Relaxed point defects in ZnBeSi2N4 (P21)

Each is one defect in a periodic cell, named by the atoms that it adds and removes. Nearby atoms may have rearranged, and its site needn't be the most stable one. Unless it was free, the lattice is the bulk crystal's, which may come from another functional.

N in place of one Si atom (Be16N65Si31Zn16, charge +1), loosely relaxed in r2SCAN:
128
Lattice="6.0141 9.6824 -0.0026 -6.0141 9.6824 0.0026 5.974 0 10.2421" pbc="T T T"
N 0.621 1.529 0.431
Zn -2.2 4.821 0.434
Si 0.728 4.821 0.425
N -5.291 9.681 0.361
Zn -2.253 9.682 0.438
Si 0.718 9.689 0.43
Si 0.732 14.506 0.422
Zn -2.213 14.553 0.433
N 0.593 6.564 0.472
N -2.102 6.838 0.504
N 3.941 6.902 0.499
Zn 3.812 9.67 0.457
N 0.596 11.428 0.474
N -2.1 11.681 0.503
N 3.922 11.664 0.516
N 0.62 16.246 0.479
N 0.778 18.805 1.858
Be 0.744 16.9 2.044
Be 0.738 2.327 2.118
N 0.797 4.179 2.052
Be 0.737 7.229 2.093
N 0.783 9.063 2.068
Be 0.738 12.079 2.095
N 0.788 13.905 2.066
Si -2.221 7.249 2.179
Si 3.789 7.264 2.185
Si -2.212 12.109 2.171
Si 3.781 12.097 2.182
N 3.732 4.168 2.343
N -2.281 8.997 2.333
N 3.704 9.005 2.362
N 3.72 13.839 2.351
N 2.281 1.75 2.739
N 2.275 6.571 2.749
N 2.27 11.421 2.764
N 2.27 16.27 2.751
Si 2.211 4.824 2.927
Si -3.788 9.701 2.856
Si 2.193 9.679 2.945
Si 2.205 14.519 2.931
Be -0.765 4.807 3.028
N 5.215 6.662 3.046
Be -0.753 9.66 3.018
Be 5.193 9.694 3
N -0.806 11.49 3.049
N 5.207 11.485 3.047
Be -0.751 14.502 3.022
N -0.808 6.639 3.056
N 8.058 9.258 4.517
N 2.083 4.424 4.602
N -0.625 9.008 4.64
N 5.386 9.018 4.62
N 2.074 9.264 4.619
N 5.398 13.844 4.642
N -0.618 13.853 4.644
N 2.083 14.113 4.605
Zn 2.204 2.418 4.667
Si -0.739 7.267 4.698
Zn 2.202 7.255 4.672
Si 5.273 7.275 4.694
Si -0.743 12.111 4.691
Zn 2.205 12.106 4.677
Si 5.273 12.106 4.698
Zn 2.208 16.936 4.671
Si 0.697 4.844 5.543
Zn -2.275 9.669 5.543
Si 0.682 9.694 5.539
Si 6.706 9.689 5.515
Si 0.695 14.533 5.541
N 3.883 1.994 5.62
Zn 3.766 4.852 5.563
N 0.571 6.585 5.601
N 6.585 6.591 5.591
N 3.888 6.87 5.647
Zn 3.753 9.672 5.595
N 0.568 11.433 5.594
N 6.589 11.426 5.587
N 3.888 11.677 5.638
Zn 3.766 14.527 5.564
N 3.891 16.538 5.645
N 6.783 4.228 7.182
Be 0.709 7.232 7.221
Be 6.735 7.236 7.207
N 0.734 9.077 7.193
N 6.79 9.063 7.163
Be 0.715 12.096 7.202
Be 6.73 12.075 7.209
N 6.78 13.908 7.185
Si 3.755 2.411 7.289
Si 3.753 7.252 7.329
Si 3.767 12.097 7.307
Si 3.777 16.946 7.321
N 3.704 4.155 7.477
N 9.736 9.01 7.508
N 3.709 13.843 7.48
N 3.639 8.999 7.572
N 2.241 6.578 7.902
N 8.276 6.578 7.889
N 2.238 11.431 7.894
N 8.262 11.42 7.879
N 5.182 1.789 8.148
Si 2.187 4.828 8.062
Be 5.25 4.787 8.141
Be -0.742 9.697 8.117
Si 2.108 9.706 8.08
Si 8.199 9.679 8.057
Si 2.192 14.516 8.057
N 5.185 6.637 8.18
Be 5.219 9.668 8.168
N 5.184 11.481 8.175
Be 5.25 14.495 8.152
N 5.211 16.374 8.199
N 8.09 4.41 9.73
N 8.084 9.267 9.733
N 8.092 14.094 9.73
Si 5.25 2.339 9.795
N 5.416 4.084 9.777
Zn 2.185 7.266 9.815
Si 5.261 7.259 9.816
Zn 8.2 7.259 9.797
N 5.374 9.005 9.775
N 1.901 9.299 9.84
Zn 2.184 12.09 9.811
Si 5.261 12.106 9.813
Zn 8.208 12.092 9.795
N 5.387 13.847 9.764
Si 5.32 16.965 9.847
N 5.537 18.785 9.87

N in place of one Si atom (Be16N65Si31Zn16, charge -1), loosely relaxed in r2SCAN:
128
Lattice="6.0141 9.6824 -0.0026 -6.0141 9.6824 0.0026 5.974 0 10.2421" pbc="T T T"
N -5.282 9.756 0.105
N 0.621 1.58 0.302
Zn -2.216 4.832 0.442
Si 0.722 4.826 0.415
Si 0.713 9.687 0.435
Si 0.726 14.544 0.436
Zn -2.212 14.559 0.441
N 0.59 6.572 0.468
N -2.113 6.845 0.515
N 3.956 6.904 0.501
Zn -2.346 9.668 0.459
Zn 3.898 9.664 0.461
N 0.59 11.429 0.47
N -2.114 11.675 0.496
N 3.94 11.672 0.491
N 0.618 16.282 0.511
Be 0.739 2.196 2.039
N 0.789 4.174 2.034
Be 0.735 7.222 2.094
N 0.783 9.057 2.067
Be 0.739 12.078 2.083
N 0.794 13.896 2.068
Si -2.231 7.238 2.2
Si 3.797 7.249 2.195
Si -2.255 12.061 2.172
Si 3.815 12.066 2.168
Be 0.743 16.964 2.194
N 3.71 4.131 2.34
N 3.732 13.808 2.35
N -2.315 8.974 2.377
N 3.726 8.982 2.371
N 6.742 8.872 2.473
N 2.256 1.676 2.746
N 2.266 6.557 2.741
N 2.285 11.406 2.74
N 2.31 16.215 2.795
Si 2.196 4.805 2.916
Si 2.218 9.662 2.921
Si 2.221 14.495 2.937
Be -0.751 4.785 3.013
Si -3.881 9.588 2.994
Be -0.79 9.642 3.016
N -0.82 11.476 3.041
N 5.226 11.456 3.042
Be -0.783 14.497 3.039
N -0.794 6.626 3.054
N 5.155 6.593 3.102
Be 5.347 9.563 3.063
Zn 2.193 2.386 4.641
N 2.077 4.409 4.594
N -0.62 8.997 4.627
N 2.085 9.26 4.594
N -0.616 13.844 4.644
N 5.405 13.836 4.636
N 2.084 14.089 4.61
Zn 2.212 7.249 4.665
Si -0.736 7.256 4.695
Si 5.264 7.265 4.722
N 8.154 9.293 4.727
Si -0.748 12.109 4.675
Zn 2.211 12.092 4.654
Si 5.29 12.09 4.677
Zn 2.199 16.971 4.682
N 5.371 8.998 4.762
Si 0.699 4.837 5.54
Si 0.691 9.689 5.5
Si 0.698 14.528 5.538
N 3.883 2.024 5.616
Zn 3.757 4.839 5.556
N 0.579 6.578 5.595
N 6.587 6.58 5.608
Zn -2.207 9.696 5.611
Zn 3.749 9.685 5.591
Si 6.722 9.677 5.592
N 0.568 11.427 5.56
N 6.585 11.426 5.608
N 3.896 11.691 5.616
Zn 3.772 14.526 5.551
N 3.902 16.525 5.649
N 3.874 6.836 5.664
N 0.752 9.078 7.129
N 6.784 4.233 7.179
Be 0.715 7.244 7.215
Be 6.734 7.241 7.227
N 6.776 9.068 7.242
Be 0.712 12.099 7.175
Be 6.731 12.083 7.213
N 6.782 13.916 7.188
Si 3.75 2.431 7.28
Si 3.747 7.258 7.331
Si 3.776 12.114 7.282
Si 3.785 16.944 7.322
N 3.691 4.172 7.479
N 3.671 9.004 7.528
N 9.729 9.001 7.516
N 3.714 13.857 7.475
N 2.246 11.453 7.823
N 2.236 6.596 7.92
N 8.278 6.583 7.892
N 8.268 11.423 7.881
Si 2.141 9.719 7.991
N 5.18 1.818 8.105
Be 5.236 4.814 8.143
Si 2.18 4.851 8.073
Be -0.756 9.692 8.09
Si 8.208 9.679 8.085
Si 2.194 14.522 8.054
N 5.178 6.649 8.189
Be 5.227 9.664 8.174
N 5.181 11.497 8.173
Be 5.247 14.518 8.162
N 5.214 16.366 8.2
N 8.09 4.423 9.722
N 1.911 9.359 9.665
N 8.079 14.104 9.735
N 5.52 18.818 9.679
Si 5.263 2.379 9.753
N 5.395 4.131 9.755
Si 5.249 7.271 9.829
Zn 8.211 7.267 9.81
N 5.352 9.015 9.795
N 8.099 9.278 9.762
Zn 2.188 12.093 9.761
Si 5.251 12.11 9.818
Zn 8.211 12.097 9.804
N 5.387 13.855 9.773
Si 5.341 17.023 9.846
Zn 2.159 7.358 9.852

N in place of one Si atom (Be16N65Si31Zn16, charge -3), loosely relaxed in r2SCAN:
128
Lattice="6.0141 9.6824 -0.0026 -6.0141 9.6824 0.0026 5.974 0 10.2421" pbc="T T T"
Zn -2.229 4.805 0.45
Si 0.719 4.838 0.426
Si -5.383 9.596 0.412
Si 0.696 9.656 0.426
Si 0.707 14.484 0.4
N 0.584 16.193 0.382
N 0.596 1.698 0.507
N 0.593 6.576 0.457
N -2.101 6.779 0.477
N 3.919 6.802 0.492
Zn 3.843 9.624 0.482
N 0.572 11.403 0.486
N 3.924 11.656 0.522
Zn -2.229 14.484 0.49
Zn -2.326 9.629 0.567
N -2.14 11.654 0.566
N 6.309 8.781 1.797
Be 0.644 16.913 1.992
N 0.782 4.219 2.063
Be 0.726 7.22 2.099
N 0.771 9.056 2.06
Be 0.727 12.067 2.107
N 0.789 13.889 2.052
Be 0.731 2.405 2.154
Si -2.191 7.296 2.158
Si 3.781 7.266 2.165
Si 3.81 12.058 2.202
N -2.03 8.927 2.303
N 3.551 8.928 2.285
Si -2.27 11.984 2.272
N 3.689 4.088 2.391
N 3.719 13.814 2.358
N 2.262 6.539 2.749
N 2.282 16.261 2.711
N 2.271 11.407 2.761
Si 2.197 4.812 2.949
Si 2.185 9.647 2.91
Si 2.212 14.536 2.912
N 2.19 1.804 2.994
Be -0.766 4.815 3.036
Be -0.738 9.59 2.985
Be -0.792 14.488 3.04
N -0.784 6.582 3.062
N 5.157 6.582 3.065
Be 6.042 9.759 3.083
N -0.781 11.484 3.085
N 5.253 11.541 3.068
N 1.688 0.436 3.35
Zn 2.218 17.155 4.505
N 2.081 4.486 4.648
Zn 2.211 7.253 4.647
N -0.572 8.994 4.646
N 5.485 9.02 4.637
N 2.098 9.266 4.601
N 8.14 9.478 4.619
N 2.088 14.103 4.588
Si -0.744 7.266 4.671
Si 5.307 7.291 4.659
Si -0.715 12.119 4.707
Zn 2.213 12.1 4.658
Si 5.282 12.13 4.705
N -0.597 13.859 4.656
N 5.395 13.869 4.669
Zn 2.211 2.509 4.817
Zn -2.201 9.726 5.481
Si 0.721 9.679 5.534
Zn 3.814 9.674 5.489
Si 0.723 14.563 5.525
Zn 3.749 14.564 5.549
Si 0.685 4.875 5.566
Zn 3.794 4.877 5.568
N 0.561 6.604 5.606
N 6.634 6.618 5.555
N 3.917 6.877 5.622
Si 6.738 9.751 5.577
N 0.591 11.425 5.605
N 3.888 11.689 5.632
N 3.856 16.557 5.585
N 3.931 2.045 5.666
N 6.56 11.485 5.666
N 6.789 4.239 7.17
Be 0.708 7.246 7.207
Be 6.745 7.255 7.183
N 0.778 9.066 7.166
N 6.776 9.075 7.202
Be 0.722 12.079 7.214
N 6.772 13.922 7.203
Si 3.784 2.423 7.328
Si 3.772 7.266 7.292
Si 3.758 12.088 7.305
Be 6.714 12.1 7.252
Si 3.751 16.949 7.261
N 9.69 9.009 7.409
N 3.704 4.169 7.484
N 3.699 9.007 7.458
N 3.692 13.836 7.467
N 2.259 6.573 7.87
N 8.264 6.58 7.872
N 2.247 11.418 7.891
N 8.276 11.427 7.889
Si 2.188 4.835 8.067
Be 5.24 4.817 8.149
Be -0.793 9.648 8.078
Si 2.183 9.667 8.06
Si 8.203 9.677 8.052
Si 2.187 14.52 8.06
N 5.16 16.31 8.132
N 5.202 1.81 8.179
N 5.191 6.641 8.156
Be 5.222 9.646 8.161
N 5.159 11.477 8.2
Be 5.216 14.494 8.151
N 5.338 18.678 9.59
N 8.077 4.409 9.725
N 5.364 8.993 9.748
N 2.03 9.247 9.713
N 8.075 9.269 9.721
N 8.074 14.052 9.718
Si 5.275 2.392 9.841
N 5.392 4.139 9.765
Zn 2.186 7.257 9.816
Si 5.246 7.261 9.807
Zn 8.212 7.266 9.803
Zn 8.202 12.048 9.824
Zn 2.168 12.064 9.83
N 5.356 13.803 9.765
Si 5.247 16.946 9.784
Si 5.212 12.068 9.856

N in place of one Si atom (Be16N65Si31Zn16, charge -5), loosely relaxed in r2SCAN:
128
Lattice="6.0141 9.6824 -0.0026 -6.0141 9.6824 0.0026 5.974 0 10.2421" pbc="T T T"
Si 0.672 4.871 0.427
Si 0.714 9.668 0.438
Si 0.708 14.516 0.422
Zn -2.226 14.555 0.431
N 0.564 16.233 0.429
N 0.565 1.735 0.481
Zn -2.252 4.85 0.473
N 0.57 6.604 0.454
N -2.138 6.817 0.491
N 3.906 6.874 0.507
Si -5.354 9.645 0.52
Zn 3.823 9.624 0.487
Zn -2.26 9.743 0.454
N 0.577 11.417 0.479
N -2.111 11.743 0.509
N 3.901 11.663 0.526
N 0.665 4.273 2.036
N 6.435 8.932 1.98
N -1.524 9.019 2.027
N 0.78 13.86 2.047
Be 0.721 2.441 2.093
Be 0.731 7.182 2.121
N 0.936 9.059 2.054
Be 0.718 12.079 2.105
Be 0.708 16.979 2.078
Si 3.767 7.209 2.215
Si -2.256 7.373 2.177
Si 3.792 12.084 2.204
Si -2.212 12.177 2.192
N 3.86 4.255 2.309
N 3.721 8.958 2.404
N 3.7 13.815 2.362
N 2.227 2.362 2.742
N 2.26 6.482 2.737
N -2.892 8.829 2.702
N 2.197 16.162 2.695
N 2.279 11.408 2.78
Si 2.209 4.56 2.939
Si 2.18 14.504 2.93
Be -0.778 4.845 3.022
Be 5.323 9.577 3.002
Be -0.521 9.703 2.996
Si 2.263 9.658 2.955
Be -0.747 14.547 3.034
N -0.816 6.602 3.063
N 5.18 6.62 3.1
N -0.766 11.538 3.066
N 5.185 11.489 3.08
Zn 2.331 17.361 4.33
Zn 2.193 1.686 4.49
N 2.07 4.449 4.642
Zn 2.188 7.17 4.624
N -0.558 9.006 4.637
N 2.103 9.248 4.628
N 2.069 14.085 4.61
Si -0.762 7.266 4.665
Si 5.285 7.264 4.721
N 5.38 9 4.705
Si -0.735 12.132 4.704
Zn 2.187 12.107 4.678
Si 5.252 12.116 4.711
N -0.602 13.869 4.665
N 5.367 13.853 4.657
N 8.095 9.428 5.042
Si 0.701 4.833 5.527
Zn 3.735 4.809 5.538
Si 0.706 14.576 5.545
Zn 3.736 14.586 5.538
N 3.909 2.03 5.63
N 0.539 6.585 5.609
N 6.59 6.603 5.615
Zn -2.149 9.669 5.571
Si 0.721 9.673 5.554
Zn 3.76 9.675 5.593
N 0.575 11.42 5.609
N 3.846 11.692 5.649
N 3.858 16.564 5.61
N 3.875 6.844 5.653
Si 6.636 9.692 5.68
N 6.487 11.447 5.667
N 6.772 4.231 7.187
Be 0.688 7.227 7.205
Be 6.703 7.247 7.208
N 0.761 9.067 7.196
Be 0.7 12.083 7.219
Be 6.714 12.105 7.198
N 6.754 13.92 7.196
Si 3.742 2.417 7.278
Si 3.737 7.248 7.314
N 6.661 9.062 7.32
Si 3.739 12.101 7.316
Si 3.738 16.947 7.277
N 3.676 4.158 7.485
N 3.665 8.994 7.515
N 9.699 8.988 7.514
N 3.674 13.848 7.481
N 2.222 6.574 7.896
N 8.249 6.585 7.892
N 2.227 11.423 7.91
N 8.248 11.42 7.871
Si 8.168 9.668 8.048
Si 2.163 4.832 8.062
Be -0.814 9.654 8.148
Si 2.157 9.673 8.103
Si 2.165 14.528 8.068
Be 5.229 14.509 8.14
N 5.161 1.813 8.173
Be 5.196 4.824 8.155
N 5.147 6.631 8.187
Be 5.232 9.635 8.187
N 5.151 11.495 8.188
N 5.155 16.32 8.159
N 8.047 4.439 9.737
N 5.405 9.002 9.732
N 8.092 9.292 9.736
N 5.379 13.845 9.744
N 8.065 14.074 9.723
N 5.377 18.698 9.68
Si 5.241 2.412 9.826
N 5.353 4.158 9.754
Zn 2.165 7.281 9.845
Si 5.216 7.29 9.832
Zn 8.185 7.287 9.809
N 2.032 9.279 9.77
Si 5.242 12.11 9.82
Zn 8.196 12.068 9.799
Si 5.246 16.97 9.802
Zn 2.155 12.101 9.852

N in place of one Si atom (Be16N65Si31Zn16, charge -7), loosely relaxed in r2SCAN:
128
Lattice="6.0141 9.6824 -0.0026 -6.0141 9.6824 0.0026 5.974 0 10.2421" pbc="T T T"
Si 0.624 4.464 0.408
Zn -2.05 9.742 0.41
Si 0.805 9.663 0.394
N -4.134 10.08 0.439
N 0.673 11.413 0.441
Zn -2.26 14.465 0.432
Si 0.708 14.529 0.421
N 0.384 2.66 0.519
Zn -2.278 4.864 0.461
N 0.599 6.503 0.485
N -2.105 6.842 0.516
N 3.922 6.781 0.537
Zn 4.04 9.632 0.464
N -1.996 11.771 0.532
N 0.559 16.235 0.508
N 3.909 11.557 0.649
Be 0.744 7.178 2.042
N 0.808 9.051 2.04
Be 0.65 2.541 2.102
Si -4.03 9.74 2.116
Be 0.773 12.052 2.065
N 0.796 13.871 2.058
N 0.726 4.357 2.223
Si 3.791 7.232 2.189
Si -2.244 7.272 2.175
Si 3.807 12.044 2.231
Si -2.269 12.098 2.179
Be 0.679 16.94 2.156
N -2.33 8.988 2.322
N 3.689 4.159 2.384
N 6.65 8.819 2.447
N 3.717 8.956 2.397
N 3.726 13.807 2.367
N 2.194 1.769 2.659
N 2.276 6.582 2.788
N 2.26 11.397 2.807
N 2.295 16.214 2.762
Si 2.209 9.645 2.917
Si 2.22 14.5 2.928
Be -0.737 4.834 3.047
Si 2.176 4.848 2.979
N 5.152 6.569 3.098
N -0.829 6.654 3.062
Be 5.346 9.556 3.08
Be -0.899 9.665 3.053
N -0.867 11.473 3.092
N 5.197 11.472 3.126
Be -0.8 14.487 3.051
Zn 2.227 2.19 4.646
N 2.062 4.373 4.625
N -0.629 8.992 4.642
N 2.067 9.248 4.589
N -0.595 13.834 4.636
N 2.079 14.088 4.596
Zn 2.181 17.128 4.588
Si -0.771 7.258 4.696
Zn 2.195 7.254 4.681
Si 5.27 7.266 4.705
Si -0.782 12.094 4.75
Zn 2.19 12.094 4.687
Si 5.258 12.097 4.728
N 5.371 13.843 4.683
N 5.364 8.993 4.756
N 8.139 9.348 4.782
Zn 3.748 4.798 5.521
Si 0.687 9.671 5.525
Si 0.706 14.528 5.541
Si 0.696 4.817 5.554
N 0.555 6.565 5.581
N 6.59 6.576 5.578
N 3.876 6.821 5.622
Zn 3.742 9.688 5.558
Si 6.742 9.667 5.589
Zn -2.244 9.762 5.623
N 0.579 11.405 5.572
N 6.535 11.424 5.625
Zn 3.74 14.53 5.582
N 3.867 16.509 5.623
N 3.897 2.073 5.736
N 3.863 11.69 5.662
N 0.814 9.009 7.12
Be 0.706 7.233 7.215
Be 6.714 7.245 7.208
N 6.716 9.019 7.246
Be 0.71 12.007 7.241
Be 6.745 12.028 7.2
N 0.782 13.899 7.156
N 6.773 13.903 7.194
Si 3.751 7.259 7.286
Si 3.753 12.078 7.345
Si 3.764 16.928 7.306
N 3.668 4.262 7.387
N 3.716 8.987 7.426
N 9.702 8.96 7.454
N 3.694 13.822 7.483
Si 3.785 2.456 7.614
N 8.169 11.312 7.767
N 2.232 6.596 7.876
N 8.259 6.562 7.867
N 2.26 11.383 7.887
Si 2.187 4.858 8.045
Si 2.2 9.642 8.029
Si 8.198 9.621 8.045
N 5.399 1.717 8.1
Be 5.121 4.941 8.1
N 5.178 6.699 8.138
Be 5.268 9.594 8.144
Si 2.167 14.499 8.074
Be 5.235 14.499 8.141
Be -0.72 9.649 8.21
N 5.186 11.474 8.186
N 5.182 16.257 8.152
N 5.204 4.394 9.604
N 2.29 9.153 9.636
N 5.355 18.6 9.617
Si 4.973 2.579 9.674
N 8.079 4.413 9.705
N 8.156 9.223 9.729
Zn 8.407 12.115 9.695
N 5.395 13.849 9.747
N 8.046 14.138 9.714
Si 5.295 7.204 9.84
Zn 8.191 7.193 9.835
N 5.466 8.962 9.752
Si 5.321 12.112 9.819
Si 5.259 16.986 9.811
Zn 2.114 7.275 9.853
Zn 2.022 11.874 9.907

N in place of one Si atom (Be16N65Si31Zn16, charge -2, atomic moments summing to 0.8 μB), loosely relaxed in r2SCAN:
128
Lattice="6.0141 9.6824 -0.0026 -6.0141 9.6824 0.0026 5.974 0 10.2421" pbc="T T T"
Si 0.684 4.536 0.441
Zn -2.361 9.624 0.435
Zn 3.94 9.641 0.419
Si 0.724 9.66 0.427
Si 0.715 14.495 0.433
N 0.661 2.566 0.537
Zn -2.259 4.867 0.458
N 0.584 6.493 0.486
N -2.123 6.862 0.518
N 3.948 6.866 0.503
N 0.602 11.406 0.471
N -2.102 11.637 0.523
N 3.966 11.647 0.501
Zn -2.238 14.522 0.454
N 0.61 16.223 0.499
Be 0.744 7.173 2.063
N 0.793 9.051 2.064
Be 0.747 12.059 2.09
N 0.794 13.877 2.071
Be 0.748 16.973 2.142
Be 0.751 2.467 2.15
N 0.756 4.336 2.226
Si -2.24 7.258 2.195
Si 3.817 7.262 2.185
Si -2.256 12.069 2.192
Si 3.83 12.072 2.173
N 6.75 8.94 2.304
N 3.747 8.997 2.348
N 3.703 4.143 2.363
N -2.324 8.996 2.369
N 3.733 13.818 2.352
N 2.294 11.406 2.744
N 2.262 1.721 2.789
N 2.306 6.597 2.772
N 2.29 16.226 2.78
Si -3.892 9.636 2.945
Si 2.229 9.659 2.907
Si 2.221 14.496 2.933
Be -0.726 4.831 3.045
Si 2.204 4.863 2.972
Be -0.784 9.645 3.008
Be 5.358 9.608 3.006
Be -0.775 14.494 3.035
N 5.188 6.608 3.082
N -0.821 6.651 3.063
N -0.811 11.479 3.053
N 5.226 11.483 3.071
N 2.1 4.427 4.645
N -0.618 9.003 4.626
N 2.09 9.264 4.586
N -0.609 13.841 4.645
N 2.086 14.09 4.606
Zn 2.212 2.408 4.68
Si -0.743 7.264 4.69
Zn 2.212 7.26 4.675
Si 5.277 7.267 4.705
N 5.39 9 4.711
N 8.127 9.284 4.674
Si -0.737 12.104 4.69
Zn 2.217 12.091 4.657
Si 5.281 12.1 4.701
N 5.396 13.843 4.671
Zn 2.201 16.965 4.67
Si 0.696 9.688 5.498
Si 0.705 14.524 5.542
N 3.907 2.003 5.641
Si 0.698 4.837 5.557
Zn 3.781 4.843 5.567
N 0.571 6.58 5.59
N 6.59 6.578 5.597
N 3.888 6.844 5.646
Zn -2.231 9.682 5.582
Zn 3.763 9.677 5.568
Si 6.721 9.681 5.572
N 0.58 11.425 5.579
N 6.587 11.427 5.616
N 3.891 11.677 5.635
Zn 3.763 14.522 5.566
N 3.895 16.526 5.636
N 0.75 9.057 7.12
N 6.788 4.226 7.174
Be 0.711 7.221 7.201
Be 6.732 7.24 7.219
N 6.784 9.065 7.219
Be 0.711 12.087 7.213
Be 6.735 12.067 7.223
N 6.769 13.896 7.197
Si 3.78 2.414 7.311
Si 3.758 7.252 7.315
Si 3.763 12.091 7.303
Si 3.771 16.928 7.31
N 3.676 4.155 7.454
N 3.679 8.994 7.501
N 9.731 8.989 7.492
N 3.701 13.833 7.472
N 2.244 6.562 7.882
N 8.268 6.587 7.865
N 2.242 11.409 7.862
N 8.281 11.407 7.89
Si 2.146 9.669 7.992
Si 2.177 4.819 8.062
Be 5.189 4.877 8.127
Be -0.763 9.669 8.094
Si 8.214 9.66 8.082
Si 2.185 14.525 8.064
N 5.21 1.813 8.176
N 5.184 6.673 8.163
Be 5.231 9.637 8.175
N 5.176 11.472 8.184
Be 5.227 14.473 8.151
N 5.191 16.291 8.168
N 1.903 9.191 9.636
N 5.514 18.642 9.637
N 5.242 4.282 9.66
N 8.113 4.463 9.705
N 8.063 14.073 9.726
Si 5.279 2.525 9.811
Zn 2.161 7.245 9.817
Si 5.279 7.219 9.844
Zn 8.172 7.189 9.831
N 5.364 8.987 9.791
N 8.11 9.245 9.752
Zn 2.211 12.05 9.783
Si 5.25 12.077 9.832
Zn 8.234 12.066 9.82
N 5.37 13.819 9.78
Si 5.317 16.907 9.815
N 0.637 9.674 10.138

N in place of one Si atom (Be16N65Si31Zn16, charge -4, atomic moments summing to 0.7 μB), loosely relaxed in r2SCAN:
128
Lattice="6.0141 9.6824 -0.0026 -6.0141 9.6824 0.0026 5.974 0 10.2421" pbc="T T T"
Si 0.667 4.87 0.435
Zn -2.258 9.745 0.39
Si 0.721 9.676 0.442
Si 0.71 14.519 0.424
Zn -2.227 14.563 0.432
N 0.565 16.237 0.444
N 0.57 1.737 0.482
Zn -2.25 4.852 0.468
N 0.563 6.606 0.459
N -2.153 6.833 0.494
N 3.904 6.875 0.509
Si -5.358 9.648 0.511
Zn 3.821 9.632 0.49
N 0.583 11.424 0.485
N -2.106 11.72 0.518
N 3.902 11.67 0.526
N 0.64 4.279 2.042
N 6.455 8.939 1.978
N -1.552 9.004 2.041
Be 0.696 2.446 2.09
Be 0.746 7.181 2.123
N 0.91 9.064 2.066
Be 0.736 12.09 2.108
N 0.8 13.886 2.058
Be 0.682 16.987 2.088
Si 3.754 7.206 2.216
Si -2.273 7.377 2.173
Si 3.793 12.09 2.203
Si -2.203 12.194 2.187
N 3.883 4.263 2.305
N 3.715 8.96 2.399
N 3.702 13.827 2.361
N -2.922 8.998 2.503
N 2.256 6.475 2.737
N 2.233 16.218 2.748
N 2.221 2.446 2.753
N 2.281 11.412 2.783
Si 2.209 4.485 2.941
Si 2.199 14.523 2.94
Be -0.784 4.844 3.025
Be 5.326 9.581 2.998
Be -0.515 9.73 2.996
Si 2.259 9.658 2.958
Be -0.737 14.552 3.033
N -0.859 6.622 3.082
N 5.187 6.627 3.094
N -0.772 11.531 3.062
N 5.189 11.489 3.076
Zn 2.206 1.72 4.494
Zn 2.187 17.167 4.525
Zn 2.192 7.153 4.617
N -0.575 9.007 4.636
N 2.096 9.242 4.628
N 2.078 14.097 4.617
N 2.076 4.444 4.653
Si -0.755 7.261 4.688
Si 5.269 7.266 4.714
N 5.381 8.996 4.697
Si -0.736 12.125 4.707
Zn 2.199 12.108 4.682
Si 5.265 12.106 4.709
N 5.377 13.846 4.661
N -0.6 13.862 4.667
N 8.108 9.368 4.898
Si 0.707 4.828 5.532
Zn 3.738 4.806 5.542
Si 0.705 14.56 5.549
N 3.905 2.016 5.63
N 0.541 6.583 5.615
N 6.598 6.605 5.605
Zn -2.181 9.656 5.578
Si 0.715 9.675 5.551
Zn 3.762 9.673 5.586
Si 6.674 9.674 5.631
N 0.578 11.422 5.607
Zn 3.755 14.567 5.556
N 3.856 16.559 5.624
N 3.88 6.837 5.654
N 6.518 11.427 5.65
N 3.862 11.688 5.651
N 6.773 4.231 7.19
Be 0.691 7.228 7.208
Be 6.707 7.25 7.226
N 0.756 9.066 7.192
Be 0.7 12.078 7.223
Be 6.725 12.093 7.195
N 6.755 13.911 7.199
Si 3.746 2.412 7.282
Si 3.741 7.247 7.313
N 6.693 9.063 7.289
Si 3.744 12.094 7.318
Si 3.74 16.945 7.296
N 3.68 4.153 7.484
N 3.669 8.992 7.509
N 9.698 8.991 7.512
N 3.677 13.841 7.488
N 2.224 6.572 7.888
N 8.247 6.58 7.897
N 2.23 11.423 7.911
N 8.252 11.416 7.876
Si 2.166 4.829 8.057
Be -0.809 9.657 8.146
Si 2.156 9.673 8.089
Si 8.175 9.667 8.062
Si 2.167 14.522 8.076
Be 5.232 14.503 8.144
N 5.167 1.814 8.175
Be 5.196 4.819 8.155
N 5.154 6.636 8.19
Be 5.24 9.642 8.171
N 5.159 11.489 8.191
N 5.158 16.319 8.166
N 8.046 4.439 9.747
N 5.396 9.012 9.745
N 8.089 9.286 9.743
N 8.065 14.083 9.722
N 5.369 18.699 9.684
Si 5.244 2.416 9.828
N 5.351 4.164 9.752
Zn 2.149 7.273 9.818
Si 5.214 7.289 9.833
Zn 8.184 7.28 9.816
N 2.023 9.274 9.755
Si 5.248 12.111 9.823
Zn 8.2 12.08 9.8
N 5.378 13.844 9.752
Si 5.245 16.97 9.81
Zn 2.157 12.105 9.852
